Tetragonal Li4PbSe2I2 from first principles

Li4PbSe2I2 was modelled from Li4SrSe2I2 (P4/mmm; itself a randomly generated crystal) by replacing Sr by Pb.

The geometry is from PBEsol (Quantum ESPRESSO, 40 Ry cutoff) under symmetry constraints. Single-point runs followed with the hybrid HSE06@PBE (GPAW). Values from the machine-learned potential MACE-MPA-0 follow a separate relaxation.

Computing times, on virtual CPUs of a shared server
Method | k-points | One run
PBEsol (Quantum ESPRESSO) | 6×6×2 | 2.5 min on 2 CPUs
LAK (VASP) | 6×6×2 | not given
HSE06@PBE (GPAW) | 3×3×1 | not given
MACE-MPA-0 | n/a | under 1 s on 1 CPU
One run is the wall time to compute the 9-atom cell from scratch, at fixed geometry with those k-points, plus any analysis of its bands, orbitals and charges, which differs between methods.

Spin-orbit coupling is left out of the properties listed below, though the crystal holds I and Pb. The formation energy's elemental references include the I2 molecule.

data_Li4PbSe2I2
_symmetry_space_group_name_H-M 'P4/mmm'
_symmetry_Int_Tables_number 123
_cell_length_a 4.637
_cell_length_b 4.637
_cell_length_c 11.275
_cell_angle_alpha 90
_cell_angle_beta 90
_cell_angle_gamma 90
loop_
_atom_site_label
_atom_site_fract_x
_atom_site_fract_y
_atom_site_fract_z
Li1 0 0.5 0.168
Se1 0.5 0.5 0.2388
Pb1 0.5 0.5 0.5
I1 0 0 0
I2 0 0 0.5

Li has 2 I at 2.99 and 2 Se at 2.45 Å; Pb has 4 I at 3.28 and 2 Se at 2.94 Å.

Property | Method and value
Band gap (eV) | PBEsol gives 0.79, HSE06@PBE gives 1.42
Formation energy (eV/atom) | PBEsol gives −1.022, MACE-MPA-0 gives −1.046
Volume per atom (Å³) | PBEsol gives 26.94, MACE-MPA-0 gives 28.80
Bulk modulus (GPa) | MACE-MPA-0 gives 27

In PBEsol the gap is direct; the valence edge is mainly Se p; the conduction edge is mainly Pb p.

At 0 K, PBEsol finds a vibration that is very soft or unstable, though PBEsol in the program VASP finds no imaginary vibration at the zone centre.